Relaxed point defects in ZnY2O4 (Fd-3m)

Each is one defect in a periodic cell, named by the atoms that it adds and removes. Nearby atoms may have rearranged, and its site needn't be the most stable one. Unless it was free, the lattice is the bulk crystal's, which may come from another functional.

Y in place of one O atom (O47Y25Zn12, charge +3), loosely relaxed in r2SCAN:
84
Lattice="-9.2642 -4.6321 4.6321 -4.6321 4.6321 9.2642 -4.6321 9.2642 -4.6321" pbc="T T T"
Y -4.745 6.803 -2.352
O -6.933 7.006 -2.331
Y -9.149 4.631 -0.159
O -11.368 4.342 -0.05
Y -6.947 6.939 -0.089
O -6.935 9.209 -0.076
O -6.931 4.671 0.011
O -9.184 6.932 -0.007
O -4.655 6.947 -0.047
O -4.59 2.29 0.096
Y -2.377 2.601 0.142
Zn -8.105 1.18 1.083
Zn -8.103 10.475 1.072
Zn -12.895 7.088 1.611
O -9.308 4.92 2.052
O -9.285 -0.085 2.245
O -4.521 -0.004 2.207
Y -11.554 4.54 2.169
O -6.931 6.91 2.202
Y -9.074 7.118 2.239
Y -2.233 0.058 2.268
O -11.684 2.306 2.254
O -2.4 2.317 2.349
O -4.731 4.519 2.335
Y -6.987 4.618 2.281
Y -4.77 2.174 2.376
O -7.004 2.382 2.445
O -9.225 9.309 2.392
O -13.863 4.399 2.494
Zn -5.716 -1.133 3.453
Zn -5.709 8.052 3.489
Zn -11.103 2.494 4.297
Y -9.021 0.086 4.411
O -11.452 0.291 4.525
O -11.683 4.557 4.541
O -9.381 6.96 4.481
O -11.498 9.192 4.545
O -9.403 -2.068 4.615
O -4.741 2.406 4.614
O -6.887 4.723 4.553
Y -4.554 4.659 4.551
O -6.988 9.196 4.649
O -6.858 0.163 4.715
Y -7.016 2.557 4.744
Y -13.992 4.581 4.743
O -13.843 6.855 4.652
Y -11.61 7.009 4.676
Y -9.247 9.174 4.682
O -9.193 11.467 4.671
O -9.239 2.241 4.818
Zn -8.137 5.774 5.8
Zn -12.78 10.47 5.763
Zn -12.904 1.138 5.902
O -9.038 -0.108 6.811
O -11.598 6.892 6.839
O -9.298 4.503 6.937
Y -11.526 4.635 6.949
O -4.553 4.629 6.883
Y -13.857 6.942 6.922
O -16.124 6.986 6.885
O -13.919 9.213 6.885
O -9.176 9.218 6.904
Y -16.193 9.27 6.942
Y -6.76 0.292 6.965
O -11.581 2.365 6.969
O -7.047 2.404 6.989
O -13.81 4.669 6.955
Y -9.368 2.109 7.056
O -6.956 7.022 7.083
Zn -10.365 8.079 8.147
Zn -10.49 -1.193 8.229
Zn -5.735 3.564 8.175
Y -16.203 6.767 9.057
O -9.326 2.387 9.244
O -11.44 4.662 9.176
Y -9.104 4.661 9.157
O -13.916 6.969 9.158
O -11.579 0.128 9.306
O -6.886 4.859 9.312
O -13.832 2.269 9.362
Y -11.596 2.472 9.414
Y -16.152 4.584 11.498
O -11.673 2.271 11.62
Y -13.995 2.185 11.652

Y in place of one O atom (O47Y25Zn12, charge +5), loosely relaxed in r2SCAN:
84
Lattice="-9.2642 -4.6321 4.6321 -4.6321 4.6321 9.2642 -4.6321 9.2642 -4.6321" pbc="T T T"
Y -4.861 6.77 -2.41
O -7.029 7.013 -2.277
Y -9.239 4.673 -0.082
O -4.68 7.044 -0.143
O -6.915 9.225 -0.076
O -4.594 2.265 0.045
Y -2.369 2.412 0.021
O -7.027 4.695 0.025
Y -6.928 6.952 -0.041
O -11.602 4.501 0.14
O -9.233 6.921 0.111
Zn -13.391 5.337 0.507
Zn -8.107 10.481 1.066
Zn -8.128 1.193 1.152
O -11.873 2.182 2.023
O -4.571 0.061 2.208
Y -6.899 4.6 2.236
O -6.891 6.905 2.241
Y -2.367 0.014 2.301
Y -4.608 2.324 2.315
O -2.336 2.266 2.282
O -6.898 2.376 2.336
O -13.758 4.501 2.295
O -9.305 4.83 2.33
Y -8.975 7.121 2.31
O -9.281 0.011 2.4
Y -11.527 0.068 2.371
O -4.708 4.593 2.373
O -9.27 9.267 2.415
Y -11.425 4.165 2.474
Zn -5.785 -1.156 3.478
Zn -5.713 8.091 3.494
O -9.376 -2.264 4.518
O -9.392 6.942 4.505
O -11.49 0.015 4.615
Y -6.91 2.244 4.567
O -4.686 2.394 4.574
Zn -9.312 4.251 4.566
O -7.133 4.59 4.553
Y -4.66 4.654 4.634
O -11.574 4.831 4.59
O -11.482 9.266 4.627
O -9.292 11.478 4.604
Y -9.201 -0.034 4.686
Y -13.981 4.673 4.656
O -13.789 6.921 4.665
Y -9.197 9.156 4.7
O -6.975 9.218 4.673
O -6.937 0.01 4.802
O -9.136 2.272 4.756
Y -11.588 7.119 4.92
Zn -12.746 1.193 5.767
Zn -12.83 10.48 5.79
Zn -7.931 5.896 5.965
O -9.342 4.586 6.759
O -7.018 2.366 6.881
O -13.872 4.697 6.869
O -16.173 7.015 6.867
O -9.224 9.218 6.922
O -9.093 0.005 6.954
Y -9.34 2.236 6.981
O -11.565 2.375 7
Y -11.659 4.598 6.992
O -4.59 4.729 6.951
O -11.654 6.905 7.004
Y -13.936 6.955 6.97
O -6.878 7.074 7.022
O -13.973 9.226 6.985
Y -6.831 0.285 7.067
Zn -10.419 -1.156 8.112
Zn -5.825 3.485 8.072
Zn -10.401 8.09 8.181
Y -16.306 6.771 9.035
O -9.318 2.393 9.206
O -11.517 4.598 9.185
Y -9.252 4.653 9.219
O -14.039 7.045 9.218
O -11.679 0.067 9.326
O -13.847 2.266 9.299
Y -11.575 2.335 9.295
O -6.937 4.733 9.305
Y -11.595 0.017 11.531
Y -13.884 2.402 11.524
O -11.618 2.269 11.563

Y in place of one O atom (O47Y25Zn12, charge +2, atomic moments summing to 0.7 μB), loosely relaxed in r2SCAN:
84
Lattice="-9.2642 -4.6321 4.6321 -4.6321 4.6321 9.2642 -4.6321 9.2642 -4.6321" pbc="T T T"
Y -4.879 6.684 -2.407
O -7.045 7.01 -2.281
Y -6.879 9.295 -2.324
Y -9.169 4.485 -0.052
O -4.76 6.892 -0.066
O -6.902 9.188 -0.062
Y -2.314 2.417 0.037
O -11.398 4.283 -0.017
O -6.963 4.653 0.049
O -9.283 6.824 0.024
Y -7.037 6.941 -0.047
O -4.572 2.267 0.062
Zn -8.113 1.177 1.13
Zn -8.093 10.441 1.069
Zn -12.686 6.918 1.305
O -11.896 2.165 1.995
Y -11.691 4.293 2.202
O -7.028 6.917 2.239
Y -9.235 7.047 2.233
O -9.333 0.029 2.337
O -4.545 0.062 2.267
Y -4.633 2.313 2.32
O -2.343 2.289 2.285
O -9.368 4.734 2.304
Y -6.884 4.676 2.301
O -9.23 9.273 2.316
O -6.909 2.406 2.378
O -4.679 4.601 2.389
O -13.911 4.286 2.496
Zn -5.773 -1.141 3.462
Zn -5.763 8.031 3.482
Zn -9.569 4.312 4.343
O -9.36 -2.011 4.546
O -11.6 4.734 4.53
O -11.542 0.051 4.553
Y -9.296 0.224 4.568
O -4.654 2.394 4.57
O -6.94 4.604 4.567
O -9.333 6.705 4.566
O -13.882 6.826 4.618
Y -11.673 7.051 4.645
Y -9.277 9.035 4.627
O -7.034 9.119 4.648
O -9.303 11.36 4.596
O -6.995 0.067 4.739
Y -6.875 2.332 4.653
Y -13.957 4.489 4.728
Y -4.599 4.645 4.663
O -11.583 9.274 4.655
O -9.117 2.452 4.781
Zn -12.761 1.181 5.779
Zn -12.825 10.44 5.8
Zn -7.974 5.846 5.913
O -16.17 7.012 6.844
O -9.143 0.04 6.879
O -6.975 2.375 6.932
O -9.324 4.586 6.935
O -13.843 4.652 6.933
O -4.562 4.733 6.937
Y -13.932 6.94 6.867
O -11.652 6.916 6.858
O -9.241 9.118 6.865
Y -6.966 9.262 6.916
Y -6.844 0.214 7.034
Y -9.265 2.293 7.024
O -11.527 2.402 6.998
Y -11.587 4.674 6.998
O -6.867 7.013 7.039
O -13.949 9.188 7
Y -16.206 9.298 7.013
Zn -10.449 -1.147 8.137
Zn -5.75 3.517 8.145
Zn -10.415 8.029 8.129
Y -16.313 6.685 9.008
O -13.962 6.889 9.14
O -9.327 2.393 9.24
O -11.494 4.616 9.208
O -11.61 0.078 9.348
O -13.835 2.268 9.332
Y -11.58 2.346 9.286
Y -9.209 4.643 9.266
O -6.947 4.751 9.326
O -11.62 2.29 11.563
Y -13.877 2.38 11.597

Y in place of one O atom (O47Y25Zn12, charge +4, atomic moments summing to 0.5 μB), loosely relaxed in r2SCAN:
84
Lattice="-9.2642 -4.6321 4.6321 -4.6321 4.6321 9.2642 -4.6321 9.2642 -4.6321" pbc="T T T"
Y -4.826 6.798 -2.391
O -7.008 7.011 -2.268
Y -9.226 4.668 -0.084
O -4.683 7.042 -0.12
O -6.911 9.229 -0.08
O -4.6 2.272 0.038
Y -2.37 2.401 0.005
O -7.014 4.694 0.024
Y -6.937 6.964 -0.016
O -11.581 4.522 0.134
O -9.223 6.914 0.094
Zn -13.269 5.502 0.628
Zn -8.11 10.469 1.093
Zn -8.117 1.193 1.154
O -11.847 2.211 2.05
O -4.568 0.06 2.211
Y -6.908 4.602 2.25
Y -2.357 0.006 2.29
Y -11.558 0.069 2.338
Y -4.614 2.324 2.313
O -2.341 2.259 2.268
O -13.764 4.522 2.315
O -9.265 4.782 2.335
O -6.927 6.897 2.251
Y -9.069 7.084 2.314
O -9.305 0.013 2.375
O -6.892 2.369 2.36
O -4.7 4.594 2.368
O -9.282 9.263 2.381
Y -11.401 4.22 2.498
Zn -5.794 -1.169 3.463
Zn -5.754 8.089 3.484
O -9.384 -2.224 4.51
O -11.517 0.016 4.59
Y -9.242 0.025 4.647
Y -6.875 2.233 4.618
O -4.662 2.395 4.571
Zn -9.269 4.231 4.603
O -7.106 4.576 4.563
Y -4.67 4.658 4.631
O -11.572 4.785 4.629
O -9.311 6.936 4.586
O -11.516 9.263 4.615
O -9.276 11.494 4.621
O -6.966 0 4.737
Y -13.984 4.67 4.671
O -13.806 6.916 4.675
Y -9.239 9.213 4.659
O -6.999 9.239 4.663
O -9.115 2.278 4.777
Y -11.584 7.083 4.825
Zn -12.741 1.194 5.777
Zn -12.803 10.469 5.786
Zn -8 6.012 5.9
O -9.331 4.574 6.782
O -9.16 -0.002 6.925
O -6.992 2.266 6.906
O -13.872 4.695 6.883
O -4.595 4.724 6.928
O -16.164 7.011 6.889
O -9.233 9.239 6.898
Y -6.902 0.106 6.996
Y -9.284 2.229 7.016
O -11.539 2.368 7.005
Y -11.644 4.601 6.982
O -11.645 6.897 6.968
Y -13.911 6.964 6.961
O -6.879 7.08 7.02
O -13.975 9.229 6.989
Zn -10.433 -1.169 8.102
Zn -5.823 3.465 8.072
Zn -10.412 8.087 8.141
Y -16.289 6.798 9.07
O -9.323 2.396 9.231
O -11.523 4.597 9.192
Y -9.257 4.658 9.216
O -14.016 7.042 9.216
O -11.679 0.064 9.329
O -13.857 2.272 9.294
Y -11.581 2.332 9.287
O -6.964 4.727 9.3
Y -11.604 0.007 11.54
Y -13.896 2.395 11.525
O -11.631 2.26 11.557

Y in place of one Zn atom (O48Y25Zn11, charge +1), loosely relaxed in r2SCAN:
84
Lattice="-9.2642 -4.6321 4.6321 -4.6321 4.6321 9.2642 -4.6321 9.2642 -4.6321" pbc="T T T"
Y -4.658 6.895 -2.292
O -6.918 6.985 -2.256
O -11.478 4.533 -0.105
Y -2.373 2.344 -0.023
Y -9.208 4.608 -0.022
Y -6.954 6.94 0.007
O -4.693 6.984 -0.034
O -6.916 9.205 -0.034
O -4.605 2.263 0.053
O -6.975 4.674 0.053
O -9.237 6.884 0.066
Zn -8.097 1.155 1.15
Y -12.741 5.798 1.155
Zn -8.104 10.424 1.156
O -11.646 2.295 2.249
Y -11.584 0.013 2.312
O -4.611 0.045 2.27
Y -2.374 -0.02 2.338
Y -4.637 2.32 2.318
O -2.351 2.254 2.253
Y -6.947 4.624 2.323
O -9.234 4.697 2.254
O -6.978 6.895 2.271
Y -9.211 6.973 2.342
O -9.322 -0.031 2.35
O -6.902 2.361 2.368
O -14.001 4.532 2.416
O -4.682 4.579 2.369
O -11.478 7.053 2.419
O -9.3 9.235 2.375
Zn -5.792 -1.155 3.469
Zn -10.416 3.476 3.478
Zn -5.784 8.099 3.472
O -9.368 -2.209 4.525
O -11.545 -0.03 4.573
Y -9.287 0.058 4.609
Y -6.943 2.316 4.629
O -4.68 2.364 4.583
O -6.899 4.581 4.586
Y -4.637 4.629 4.631
O -9.3 7.007 4.596
O -11.521 9.233 4.596
Y -9.259 9.273 4.637
O -7.013 0.034 4.696
O -9.214 2.294 4.681
Y -13.917 4.607 4.685
O -11.641 4.695 4.66
O -13.832 6.883 4.657
Y -11.556 6.971 4.688
O -6.995 9.296 4.679
O -9.197 11.556 4.698
Zn -12.746 1.156 5.8
Zn -8.104 5.79 5.791
Zn -12.74 10.424 5.792
O -9.2 0.034 6.883
O -6.995 2.294 6.901
Y -11.572 4.625 6.947
O -13.843 4.675 6.919
O -4.568 4.696 6.917
Y -13.887 6.94 6.94
O -11.624 6.895 6.92
O -9.216 9.295 6.9
Y -6.927 0.056 6.97
Y -9.267 2.316 6.953
O -11.528 2.362 6.994
O -9.309 4.581 6.996
O -16.151 6.985 6.977
O -6.91 7.009 6.984
O -13.93 9.205 6.98
Zn -10.428 -1.154 8.103
Zn -5.794 3.477 8.101
Zn -10.422 8.099 8.113
O -9.311 2.363 9.215
O -11.527 4.579 9.213
Y -16.187 6.896 9.238
O -13.929 6.984 9.202
O -11.626 0.045 9.285
O -13.843 2.263 9.289
Y -11.577 2.32 9.258
Y -9.265 4.628 9.259
O -6.978 4.698 9.327
Y -11.557 -0.019 11.522
Y -13.916 2.341 11.52
O -11.641 2.255 11.545

Zn in place of one O atom (O47Y24Zn13, charge +2), loosely relaxed in r2SCAN:
84
Lattice="-9.2642 -4.6321 4.6321 -4.6321 4.6321 9.2642 -4.6321 9.2642 -4.6321" pbc="T T T"
Y -4.625 6.946 -2.288
O -6.9 6.963 -2.247
O -11.571 4.56 -0.101
O -6.902 9.219 -0.059
Y -2.368 2.311 -0.018
Y -9.305 4.749 -0.041
Y -6.856 6.924 0.002
O -4.624 7.059 -0.043
O -4.608 2.268 0.06
O -7.033 4.684 0.055
O -9.164 6.966 0.125
Zn -13.037 5.622 0.87
Zn -8.111 1.138 1.149
Zn -8.07 10.473 1.114
O -4.633 0.028 2.244
Y -2.39 -0.057 2.292
O -2.363 2.233 2.26
O -11.61 2.286 2.287
Y -4.623 2.301 2.323
O -14.005 4.559 2.324
Y -7.004 4.553 2.292
O -4.744 4.561 2.329
O -9.36 4.778 2.302
O -6.864 6.872 2.283
O -9.313 -0.056 2.376
O -6.918 2.332 2.376
Y -8.964 7.134 2.378
Y -11.54 9.303 2.357
O -9.295 9.28 2.393
Zn -11.314 5.525 2.559
Zn -5.802 -1.17 3.471
Zn -5.704 8.127 3.491
Zn -10.368 3.215 3.554
O -9.383 -2.305 4.513
O -11.59 4.769 4.533
O -11.52 -0.055 4.584
Y -6.921 2.278 4.633
O -4.676 2.37 4.58
O -6.941 4.551 4.561
Y -13.935 4.747 4.588
Y -4.666 4.653 4.584
O -9.305 7.075 4.587
O -11.502 9.273 4.601
Y -9.242 -0.069 4.653
O -6.98 -0.005 4.744
O -9.187 2.197 4.71
O -13.77 6.964 4.726
O -6.976 9.317 4.676
Y -9.236 9.36 4.662
O -9.187 11.589 4.705
Y -11.514 7.122 4.923
Zn -12.747 1.138 5.785
Zn -8.1 5.766 5.795
Zn -12.782 10.47 5.825
O -9.152 -0.006 6.915
O -6.987 2.212 6.91
Y -11.607 4.553 6.895
O -13.841 4.688 6.861
O -4.609 4.668 6.873
O -9.221 9.318 6.919
O -11.521 2.331 6.98
Y -9.264 2.276 6.976
O -9.335 4.55 6.953
Y -13.89 6.93 7.031
O -11.61 6.871 7.025
O -16.14 6.965 6.995
O -6.922 6.989 6.975
O -13.957 9.222 6.993
Y -6.945 9.248 6.954
Zn -10.425 -1.171 8.094
Zn -5.79 3.49 8.107
Zn -10.404 8.125 8.187
O -9.314 2.37 9.22
O -11.567 4.56 9.152
Y -9.311 4.653 9.228
O -11.651 0.027 9.267
O -13.833 2.269 9.287
Y -11.569 2.298 9.277
O -7.023 4.669 9.288
Y -16.177 6.943 9.27
O -13.935 7.059 9.266
Y -11.608 -0.054 11.512
O -11.637 2.235 11.535
Y -13.917 2.31 11.526

Zn in place of one O atom (O47Y24Zn13, charge +4), loosely relaxed in r2SCAN:
84
Lattice="-9.2642 -4.6321 4.6321 -4.6321 4.6321 9.2642 -4.6321 9.2642 -4.6321" pbc="T T T"
Y -4.793 6.824 -2.389
O -6.993 7.029 -2.288
Y -6.972 6.964 -0.059
O -4.709 6.999 -0.11
O -6.864 9.232 -0.076
Y -2.411 2.409 -0.046
Y -9.275 4.608 0.005
O -7.045 4.694 0.046
O -4.627 2.262 0.055
O -11.618 4.53 0.092
O -9.253 6.888 0.119
Zn -13.322 5.402 0.566
Zn -8.061 10.475 1.064
Zn -8.121 1.188 1.159
O -11.81 2.292 2.084
O -6.954 6.91 2.243
O -4.548 0.057 2.254
Y -2.311 0.052 2.306
Y -4.609 2.314 2.32
O -2.34 2.294 2.252
O -6.905 2.395 2.35
Zn -11.54 4.182 2.345
O -13.789 4.531 2.276
Y -6.86 4.634 2.267
Y -9.052 7.055 2.329
O -9.266 0.01 2.421
Y -11.495 0.15 2.397
O -4.691 4.592 2.367
O -9.479 4.76 2.354
O -9.263 9.214 2.431
Zn -5.784 -1.15 3.487
Zn -5.725 8.112 3.488
Zn -9.734 3.945 4.187
O -9.399 -2.272 4.496
O -6.99 4.576 4.542
O -11.554 4.76 4.459
O -9.363 6.94 4.536
O -11.473 0.012 4.626
Y -6.914 2.282 4.584
O -4.673 2.37 4.581
Y -13.891 4.607 4.621
O -13.78 6.888 4.647
O -11.464 9.218 4.631
O -9.282 11.47 4.614
Y -9.176 -0.076 4.718
Y -4.638 4.628 4.65
Y -9.167 9.145 4.729
O -6.945 9.262 4.696
O -6.923 0.014 4.824
O -9.133 2.234 4.767
Y -11.571 7.061 4.848
Zn -12.735 1.189 5.77
Zn -12.825 10.475 5.832
Zn -8.022 5.803 5.872
O -6.997 2.397 6.898
O -9.348 4.572 6.904
O -13.85 4.692 6.853
O -4.582 4.739 6.942
O -11.653 6.911 6.946
O -16.184 7.027 6.899
Y -13.955 6.961 6.931
O -9.067 0.009 6.972
Y -9.313 2.273 6.99
O -11.546 2.392 6.99
Y -11.624 4.629 7.024
O -6.93 7.083 6.966
O -13.966 9.231 7.034
O -9.198 9.26 6.951
Y -6.803 0.32 7.089
Zn -10.406 -1.152 8.114
Zn -5.794 3.512 8.1
Zn -10.408 8.111 8.17
Y -16.288 6.828 9.099
O -9.313 2.371 9.226
O -11.526 4.596 9.202
O -14.007 7 9.191
O -11.64 0.06 9.344
O -13.841 2.261 9.268
Y -11.576 2.323 9.285
Y -9.243 4.629 9.253
O -6.95 4.742 9.31
Y -13.944 2.404 11.486
Y -11.582 0.051 11.579
O -11.643 2.294 11.554

Zn in place of one O atom (O47Y24Zn13, charge +3, atomic moments summing to 0.5 μB), loosely relaxed in r2SCAN:
84
Lattice="-9.2642 -4.6321 4.6321 -4.6321 4.6321 9.2642 -4.6321 9.2642 -4.6321" pbc="T T T"
Y -4.785 6.853 -2.39
O -6.988 7.024 -2.277
Y -2.404 2.397 -0.053
O -4.707 6.994 -0.098
O -6.871 9.219 -0.069
O -4.628 2.27 0.042
O -11.59 4.54 0.038
Y -9.255 4.6 -0.011
O -7.027 4.679 0.046
Y -6.971 6.95 -0.036
O -9.247 6.875 0.091
Zn -13.14 5.6 0.756
Zn -8.072 10.449 1.1
Zn -8.119 1.192 1.159
O -11.791 2.368 2.102
O -2.353 2.292 2.243
Y -2.325 0.046 2.306
O -4.568 0.064 2.258
Y -4.623 2.329 2.307
Zn -11.529 4.299 2.35
O -13.858 4.54 2.304
Y -6.898 4.634 2.29
O -9.362 4.708 2.349
O -7.006 6.909 2.256
Y -9.165 7.031 2.309
O -9.278 0.012 2.413
Y -11.505 0.18 2.39
O -6.907 2.387 2.37
O -4.699 4.599 2.364
O -9.254 9.222 2.412
Y -11.467 9.456 2.429
Zn -5.793 -1.163 3.476
Zn -5.768 8.107 3.476
Zn -9.734 3.919 4.17
O -9.397 -2.258 4.498
O -11.548 4.709 4.538
O -11.481 0.014 4.617
Y -6.883 2.275 4.622
O -4.651 2.372 4.576
Y -13.903 4.6 4.637
O -6.969 4.568 4.565
Y -4.632 4.634 4.637
O -13.807 6.874 4.648
O -9.334 6.921 4.563
O -11.485 9.223 4.642
O -9.269 11.465 4.626
Y -9.188 -0.055 4.707
Y -11.589 7.031 4.733
Y -9.187 9.141 4.71
O -6.96 9.282 4.704
O -6.934 0.014 4.788
O -9.114 2.234 4.782
Zn -12.736 1.193 5.776
Zn -12.795 10.45 5.823
Zn -8.04 5.832 5.856
O -6.975 2.323 6.922
O -9.33 4.565 6.925
O -13.851 4.678 6.868
O -4.59 4.733 6.919
Y -13.931 6.949 6.923
O -11.639 6.91 6.892
O -16.172 7.024 6.906
O -9.19 9.283 6.936
O -9.107 0.011 6.961
Y -9.277 2.27 7.014
O -11.528 2.388 6.99
Y -11.607 4.636 6.996
O -6.929 7.105 6.967
O -13.966 9.218 7.024
Zn -10.42 -1.164 8.102
Zn -5.789 3.509 8.107
Zn -10.418 8.108 8.128
Y -16.287 6.852 9.109
O -9.32 2.372 9.245
O -11.531 4.6 9.197
O -13.993 6.994 9.187
O -11.637 0.066 9.326
O -13.854 2.27 9.267
Y -11.588 2.331 9.276
Y -9.256 4.634 9.261
O -6.976 4.735 9.305
O -11.653 2.292 11.544
Y -13.95 2.391 11.492
Y -11.589 0.047 11.568

Zn in place of one Y atom (O48Y23Zn13, charge -1), loosely relaxed in r2SCAN:
84
Lattice="-9.2642 -4.6321 4.6321 -4.6321 4.6321 9.2642 -4.6321 9.2642 -4.6321" pbc="T T T"
Y -4.704 6.856 -2.416
O -6.945 7.009 -2.264
Y -6.937 9.272 -2.309
O -11.565 4.558 -0.052
O -4.68 6.984 -0.1
O -6.868 9.215 -0.055
Y -2.303 2.324 0.005
O -7.022 4.67 0.05
Y -6.947 6.944 -0.004
O -4.572 2.259 0.057
Y -9.325 4.628 0.067
O -9.213 6.908 0.098
Zn -8.152 1.154 1.146
Zn -12.703 5.8 1.189
Zn -8.101 10.413 1.172
O -11.676 2.228 2.211
O -4.581 0.049 2.277
Y -4.634 2.318 2.319
O -2.358 2.275 2.274
O -13.941 4.558 2.326
Y -6.951 4.62 2.308
O -9.213 4.705 2.307
O -6.948 6.884 2.257
O -9.34 -0.059 2.356
O -6.906 2.354 2.352
O -4.678 4.583 2.351
O -11.479 7.036 2.414
Y -9.187 7.042 2.415
Y -11.489 9.328 2.403
O -9.258 9.268 2.396
Zn -10.448 3.458 3.444
Zn -5.778 -1.158 3.521
Zn -5.802 8.112 3.468
O -9.3 -2.269 4.592
O -11.536 -0.057 4.552
Y -9.263 -0.007 4.631
Y -6.954 2.314 4.618
O -4.685 2.365 4.579
Y -13.833 4.629 4.568
O -6.891 4.583 4.578
Y -4.627 4.628 4.623
O -9.255 7.051 4.644
O -11.49 9.263 4.637
O -7.025 9.258 4.63
O -9.275 11.486 4.62
O -6.987 0.058 4.711
O -9.222 2.261 4.672
O -11.589 4.701 4.679
O -13.798 6.908 4.679
Y -11.486 7.033 4.704
Zn -9.269 9.25 4.657
Zn -12.745 1.156 5.741
Zn -8.105 5.81 5.79
Zn -12.723 10.412 5.799
O -9.181 0.056 6.906
Y -9.274 2.311 6.941
O -7.011 2.309 6.88
Y -11.585 4.621 6.941
O -13.843 4.672 6.87
O -4.578 4.68 6.889
Y -13.891 6.945 6.945
O -11.632 6.884 6.945
O -16.153 7.011 6.945
Y -7.027 9.205 6.867
O -9.264 9.26 6.866
O -11.541 2.355 6.988
O -9.314 4.582 7
O -6.883 6.956 7.01
O -13.946 9.219 7.026
Y -16.202 9.275 6.952
Zn -10.373 -1.159 8.111
Zn -5.78 3.457 8.1
Zn -10.426 8.11 8.1
O -9.315 2.366 9.208
O -11.542 4.582 9.214
Y -16.313 6.853 9.18
O -13.993 6.983 9.211
O -11.616 0.049 9.309
O -13.836 2.26 9.32
Y -11.575 2.317 9.261
Y -9.268 4.627 9.264
O -7.004 4.684 9.315
O -11.617 2.277 11.536
Y -13.886 2.32 11.589
